Relaxed structures: Fm-3m Pt(100) on Pm-3n Mo3Ge(100)

13 cells of Pt(100) on 4 of Mo3Ge(100), with [05-1] along [010]; the film is strained by −1.7% and −1.7% in the plane and +2.6% along its normal. The learned potential PET-MAD placed the film on the substrate, for up to three pairs of terminations. DFT then relaxed up to 6 Å on each side of the interface, with the rest of the substrate held and the rest of the film rigid, and the same atoms of each slab alone.

The interface (Ge20Mo60Pt78), relaxed in r2SCAN+rVV10:
158
Lattice="9.8635 0 0 0 9.8635 0 0 0 35.84" pbc="T T F"
Ge 2.466 2.467 6.698
Ge 7.398 2.467 6.698
Ge 2.466 7.399 6.698
Ge 7.398 7.399 6.698
Mo 3.692 0.001 6.91
Mo 8.624 0.001 6.91
Mo 1.244 4.929 6.914
Mo 3.692 4.933 6.91
Mo 6.176 4.929 6.914
Mo 8.624 4.933 6.91
Mo 1.244 9.861 6.914
Mo 6.176 9.861 6.914
Mo 0.002 2.466 7.704
Mo 4.934 2.466 7.704
Mo 0.002 7.397 7.704
Mo 4.934 7.397 7.704
Mo 2.467 1.24 9.128
Mo 7.399 1.24 9.128
Mo 2.467 3.697 9.128
Mo 7.398 3.697 9.128
Mo 2.467 6.171 9.128
Mo 7.399 6.171 9.128
Mo 2.467 8.629 9.128
Mo 7.398 8.629 9.128
Ge 0.002 0.001 9.188
Ge 4.934 0.001 9.188
Ge 0.002 4.932 9.188
Ge 4.934 4.932 9.188
Mo 0 2.466 10.262
Mo 4.931 2.466 10.262
Mo 0 7.398 10.262
Mo 4.931 7.398 10.262
Mo 1.233 0 11.545
Mo 3.699 0 11.545
Mo 6.165 0 11.545
Mo 8.631 0 11.545
Ge 2.466 2.466 11.545
Ge 7.398 2.466 11.545
Mo 1.233 4.932 11.545
Mo 3.699 4.932 11.545
Mo 6.165 4.932 11.545
Mo 8.631 4.932 11.545
Ge 2.466 7.398 11.545
Ge 7.398 7.398 11.545
Mo 4.937 2.462 12.754
Mo 9.861 2.457 12.801
Mo 0.005 7.407 12.805
Mo 4.933 7.405 12.808
Ge 0.014 0.005 14.025
Mo 2.469 1.236 13.983
Mo 7.408 1.215 13.967
Mo 2.458 3.704 13.967
Mo 7.403 3.683 13.987
Ge 0.001 4.925 13.982
Ge 4.929 4.957 13.986
Mo 2.465 6.171 13.983
Mo 7.4 6.156 13.978
Mo 2.472 8.636 13.991
Mo 7.414 8.623 13.97
Ge 4.933 9.843 13.99
Mo 4.922 2.48 15.188
Mo 0.007 7.392 15.324
Mo 9.86 2.451 15.364
Mo 4.953 7.406 15.373
Mo 3.741 0.038 16.421
Mo 6.192 0.015 16.364
Ge 7.395 2.375 16.375
Ge 2.437 2.488 16.359
Mo 1.213 4.931 16.379
Mo 3.678 4.946 16.38
Mo 6.15 4.929 16.365
Mo 8.644 4.915 16.36
Ge 2.488 7.429 16.379
Ge 7.421 7.404 16.36
Mo 8.668 9.86 16.446
Mo 1.258 9.853 16.458
Mo 4.864 2.595 17.616
Mo 9.85 2.38 17.911
Mo 9.83 7.402 17.878
Mo 5.076 7.56 17.928
Pt 7.42 3.621 18.452
Pt 2.324 6.218 18.544
Pt 2.498 1.268 18.609
Pt 7.43 6.182 18.561
Pt 7.412 8.757 18.599
Pt 2.509 3.742 18.653
Pt 2.764 8.66 18.684
Pt 4.902 5.096 18.816
Pt 5.085 0.231 18.861
Pt 9.842 4.864 18.869
Pt 0.155 9.783 18.986
Pt 7.795 1.294 19.469
Pt 5.435 2.663 19.998
Pt 0.655 7.538 20.511
Pt 4.36 8.36 20.896
Pt 6.645 7.03 20.982
Pt 3.207 2.352 21.097
Pt 1.222 4.038 21.083
Pt 2.905 6.146 21.144
Pt 2.038 9.814 21.094
Pt 9.807 1.681 21.154
Pt 8.886 5.587 21.187
Pt 8.364 9.085 21.154
Pt 7.594 3.269 21.3
Pt 5.992 0.595 21.39
Pt 5.205 4.81 21.399
Pt 3.97 0.464 23.12
Pt 0.981 5.864 23.145
Pt 2.493 8.069 23.109
Pt 7.866 1.221 23.219
Pt 1.693 1.964 23.196
Pt 5.512 2.732 23.191
Pt 9.381 3.556 23.223
Pt 3.203 4.258 23.178
Pt 7.093 5.091 23.245
Pt 4.745 6.606 23.205
Pt 8.603 7.347 23.166
Pt 6.304 8.739 23.234
Pt 0.259 9.54 23.184
Pt 2.126 0.104 25.198
Pt 5.92 0.862 25.198
Pt 9.713 1.621 25.198
Pt 3.643 2.38 25.198
Pt 7.437 3.139 25.198
Pt 1.367 3.897 25.198
Pt 5.161 4.656 25.198
Pt 8.955 5.415 25.198
Pt 2.885 6.173 25.198
Pt 6.678 6.932 25.198
Pt 0.609 7.691 25.198
Pt 4.402 8.45 25.198
Pt 8.196 9.209 25.198
Pt 4.022 0.482 27.209
Pt 7.816 1.241 27.209
Pt 1.746 2 27.209
Pt 5.54 2.759 27.209
Pt 9.333 3.517 27.209
Pt 3.263 4.276 27.209
Pt 7.057 5.035 27.209
Pt 0.987 5.794 27.209
Pt 4.781 6.552 27.209
Pt 8.575 7.311 27.209
Pt 2.505 8.07 27.209
Pt 6.298 8.829 27.209
Pt 0.229 9.587 27.209
Pt 2.125 0.104 29.171
Pt 5.918 0.862 29.171
Pt 9.712 1.621 29.171
Pt 3.642 2.38 29.171
Pt 7.436 3.139 29.171
Pt 1.366 3.897 29.171
Pt 5.16 4.656 29.171
Pt 8.953 5.415 29.171
Pt 2.884 6.173 29.171
Pt 6.677 6.932 29.171
Pt 0.607 7.691 29.171
Pt 4.401 8.45 29.171
Pt 8.195 9.209 29.171

The strained slab of Fm-3m Pt(100) alone (Pt78), relaxed in r2SCAN+rVV10:
78
Lattice="9.8635 0 0 0 9.8635 0 0 0 23.04" pbc="T T F"
Pt 4.112 0.462 6.553
Pt 7.905 1.222 6.552
Pt 1.836 1.98 6.552
Pt 5.629 2.739 6.552
Pt 9.423 3.497 6.552
Pt 3.353 4.256 6.552
Pt 7.146 5.015 6.552
Pt 1.077 5.773 6.552
Pt 4.87 6.533 6.552
Pt 8.664 7.291 6.552
Pt 2.594 8.05 6.552
Pt 6.388 8.809 6.552
Pt 0.318 9.568 6.552
Pt 2.215 0.082 8.512
Pt 6.008 0.841 8.512
Pt 9.802 1.6 8.512
Pt 3.732 2.358 8.512
Pt 7.526 3.117 8.512
Pt 1.456 3.876 8.512
Pt 5.25 4.635 8.512
Pt 9.043 5.393 8.511
Pt 2.973 6.152 8.512
Pt 6.767 6.911 8.512
Pt 0.697 7.67 8.511
Pt 4.491 8.428 8.512
Pt 8.285 9.187 8.512
Pt 4.111 0.46 10.51
Pt 7.905 1.219 10.511
Pt 1.835 1.978 10.511
Pt 5.628 2.737 10.511
Pt 9.422 3.496 10.511
Pt 3.352 4.254 10.511
Pt 7.146 5.013 10.51
Pt 1.076 5.772 10.51
Pt 4.87 6.53 10.511
Pt 8.664 7.289 10.51
Pt 2.594 8.048 10.511
Pt 6.388 8.806 10.511
Pt 0.317 9.565 10.511
Pt 2.214 0.08 12.522
Pt 6.008 0.839 12.522
Pt 9.801 1.597 12.522
Pt 3.732 2.356 12.522
Pt 7.525 3.115 12.522
Pt 1.455 3.874 12.522
Pt 5.249 4.633 12.522
Pt 9.043 5.391 12.522
Pt 2.973 6.15 12.522
Pt 6.766 6.909 12.522
Pt 0.697 7.667 12.522
Pt 4.49 8.426 12.522
Pt 8.284 9.185 12.522
Pt 4.11 0.459 14.533
Pt 7.904 1.218 14.533
Pt 1.834 1.976 14.533
Pt 5.628 2.735 14.533
Pt 9.421 3.494 14.533
Pt 3.352 4.253 14.533
Pt 7.145 5.011 14.533
Pt 1.075 5.77 14.533
Pt 4.869 6.529 14.533
Pt 8.663 7.287 14.533
Pt 2.593 8.046 14.533
Pt 6.386 8.805 14.533
Pt 0.317 9.564 14.533
Pt 2.213 0.08 16.495
Pt 6.007 0.839 16.495
Pt 9.8 1.597 16.495
Pt 3.73 2.356 16.495
Pt 7.524 3.115 16.495
Pt 1.454 3.874 16.495
Pt 5.248 4.633 16.495
Pt 9.041 5.391 16.495
Pt 2.972 6.15 16.495
Pt 6.765 6.909 16.495
Pt 0.696 7.667 16.495
Pt 4.489 8.426 16.495
Pt 8.283 9.185 16.495

The interface (Ge20Mo60Pt78), relaxed in r2SCAN+rVV10:
158
Lattice="9.8635 0 0 0 9.8635 0 0 0 38.4" pbc="T T F"
Mo 0.004 2.466 7.695
Mo 4.935 2.466 7.695
Mo 0.004 7.398 7.695
Mo 4.935 7.398 7.695
Ge 4.928 0.002 8.41
Ge 9.86 0.002 8.41
Ge 4.928 4.934 8.41
Ge 9.86 4.934 8.41
Mo 2.466 1.224 8.884
Mo 7.397 1.224 8.884
Mo 2.464 3.707 8.879
Mo 7.396 3.707 8.879
Mo 2.466 6.156 8.884
Mo 7.397 6.156 8.884
Mo 2.464 8.639 8.879
Mo 7.396 8.639 8.879
Mo 0.002 2.467 10.004
Mo 4.933 2.467 10.004
Mo 0.002 7.398 10.004
Mo 4.933 7.398 10.004
Mo 1.209 0.001 11.197
Mo 3.724 0 11.194
Mo 6.141 0.001 11.197
Mo 8.655 0 11.194
Mo 1.209 4.933 11.197
Mo 3.724 4.932 11.194
Mo 6.141 4.933 11.197
Mo 8.655 4.932 11.194
Ge 2.469 2.468 11.269
Ge 7.401 2.468 11.269
Ge 2.469 7.4 11.269
Ge 7.401 7.4 11.269
Mo 0.002 2.465 12.48
Mo 4.934 2.465 12.48
Mo 0.002 7.396 12.48
Mo 4.934 7.396 12.48
Ge 0 0 13.686
Ge 4.932 0 13.686
Mo 2.466 1.233 13.686
Mo 7.398 1.233 13.686
Mo 2.466 3.699 13.686
Mo 7.398 3.699 13.686
Ge 0 4.932 13.686
Ge 4.932 4.932 13.686
Mo 2.466 6.165 13.686
Mo 7.398 6.165 13.686
Mo 2.466 8.631 13.686
Mo 7.398 8.631 13.686
Mo 4.93 2.465 14.994
Mo 9.857 2.477 14.986
Mo 0.004 7.403 14.963
Mo 4.926 7.387 14.956
Mo 1.208 0.02 16.099
Mo 8.598 0.014 16.085
Mo 1.249 4.943 16.117
Mo 3.716 4.915 16.139
Mo 6.178 4.907 16.125
Mo 8.642 4.934 16.104
Ge 2.462 7.392 16.116
Ge 7.4 7.39 16.078
Mo 3.671 9.854 16.089
Mo 6.147 9.86 16.082
Ge 2.462 2.467 16.154
Ge 7.389 2.464 16.151
Mo 9.825 2.501 17.546
Mo 4.957 7.369 17.491
Mo 9.842 7.448 17.52
Mo 4.938 2.43 17.573
Mo 2.373 8.641 18.447
Mo 7.359 8.601 18.448
Ge 9.741 0.068 18.495
Mo 2.452 1.217 18.512
Mo 7.265 1.198 18.549
Mo 2.421 3.685 18.526
Ge 0.072 5.105 18.533
Mo 2.58 6.191 18.498
Mo 7.432 6.16 18.457
Ge 4.889 9.747 18.477
Mo 7.535 3.71 18.554
Ge 5.01 4.848 18.598
Pt 5.385 6.797 20.269
Pt 9.824 3.631 20.414
Pt 9.007 7.532 20.39
Pt 5.968 2.912 20.499
Pt 0.849 9.786 20.645
Pt 4.428 0.704 20.657
Pt 3.738 4.557 20.683
Pt 1.353 5.987 20.741
Pt 8.374 1.472 20.797
Pt 2.248 2.283 20.838
Pt 7.559 5.175 20.793
Pt 3.074 8.153 20.784
Pt 6.767 9.138 20.792
Pt 6.378 1.12 22.748
Pt 4.149 2.634 22.742
Pt 5.657 4.878 22.712
Pt 9.413 5.637 22.748
Pt 3.416 6.368 22.746
Pt 7.165 7.156 22.68
Pt 1.079 7.879 22.702
Pt 4.911 8.642 22.739
Pt 8.724 9.415 22.716
Pt 2.635 0.298 22.771
Pt 0.361 1.858 22.763
Pt 7.937 3.349 22.754
Pt 1.823 4.155 22.766
Pt 4.522 0.701 24.745
Pt 8.314 1.454 24.743
Pt 3.766 4.512 24.749
Pt 7.545 5.265 24.741
Pt 5.296 6.779 24.734
Pt 9.059 7.541 24.725
Pt 3.007 8.275 24.746
Pt 6.798 9.055 24.731
Pt 0.73 9.796 24.731
Pt 2.245 2.23 24.754
Pt 6.03 2.989 24.751
Pt 9.819 3.744 24.758
Pt 1.471 6.029 24.752
Pt 2.622 0.329 26.744
Pt 6.415 1.087 26.744
Pt 0.345 1.846 26.744
Pt 4.139 2.605 26.744
Pt 7.933 3.363 26.744
Pt 1.863 4.122 26.744
Pt 5.657 4.881 26.744
Pt 9.45 5.64 26.744
Pt 3.38 6.399 26.744
Pt 7.174 7.157 26.744
Pt 1.104 7.916 26.744
Pt 4.898 8.675 26.744
Pt 8.691 9.433 26.744
Pt 4.518 0.707 28.755
Pt 8.312 1.466 28.755
Pt 2.242 2.225 28.755
Pt 6.035 2.984 28.755
Pt 9.829 3.742 28.755
Pt 3.759 4.501 28.755
Pt 7.553 5.26 28.755
Pt 1.483 6.018 28.755
Pt 5.277 6.777 28.755
Pt 9.07 7.536 28.755
Pt 3 8.295 28.755
Pt 6.794 9.053 28.755
Pt 0.724 9.812 28.755
Pt 2.62 0.329 30.717
Pt 6.414 1.087 30.717
Pt 0.344 1.846 30.717
Pt 4.138 2.605 30.717
Pt 7.932 3.364 30.717
Pt 1.862 4.122 30.717
Pt 5.655 4.881 30.717
Pt 9.449 5.64 30.717
Pt 3.379 6.399 30.717
Pt 7.173 7.157 30.717
Pt 1.103 7.916 30.717
Pt 4.897 8.675 30.717
Pt 8.69 9.433 30.717
